Crystal record: Rb2KSeH (P4/mmm)

Rb2KSeH was built from K3TeH (Pm-3m; itself a randomly generated crystal) by replacing 66.7% of the K by Cs in an ordered pattern, then replacing Te by Se, then replacing Cs by Rb.

PBEsol: plane-wave DFT (GPAW), gave the structure
HSE06@PBE: hybrid DFT (GPAW), at the PBEsol geometry
PET-OMAD-S: machine-learned potential, relaxed for itself

Computing times, on virtual CPUs of a shared server
Method | k-points | One run
PBEsol (GPAW) | 7×7×8 | 86 s on 2 CPUs
HSE06@PBE (GPAW) | 4×4×4 | 76 s on 2 CPUs
PET-OMAD-S | n/a | under 1 s on 1 CPU
One run is the wall time to compute the 5-atom cell from scratch, at fixed geometry with those k-points, plus any analysis of its bands, orbitals and charges, which differs between methods.

A machine-learned potential finds that this structure, once disturbed, distorts and gains at least 33 meV per atom.

The crystal is tetragonal (P4/mmm). Its primitive cell in fractional coordinates:
a, b, c = 5.336, 5.336, 5.168 Å; α, β, γ = 90°, 90°, 90°
H 0 0 0
Rb 0 0.5 0
Rb 0.5 0 0
K 0 0 0.5
Se 0.5 0.5 0.5

K has 2 H at 2.58 and 4 Se at 3.77 Å; Rb has 2 H at 2.67 and 4 Se at 3.71 Å.

Band gap (eV): PBEsol gives 2.44, HSE06@PBE gives 3.43
Formation energy (eV/atom): PBEsol gives −0.669, PET-OMAD-S gives −0.673
Volume per atom (Å³): PBEsol gives 29.43, PET-OMAD-S gives 29.31
Bulk modulus (GPa): PET-OMAD-S gives 14
Harmonic-mean electron mass (m_e): PBEsol gives 0.372
Harmonic-mean hole mass (m_e): PBEsol gives 0.82

In PBEsol the gap is direct; the valence edge is mainly Se p.

At 0 K, PET-OMAD-S finds it unstable, with imaginary vibration in a supercell of 40 atoms (down to 48i cm⁻¹).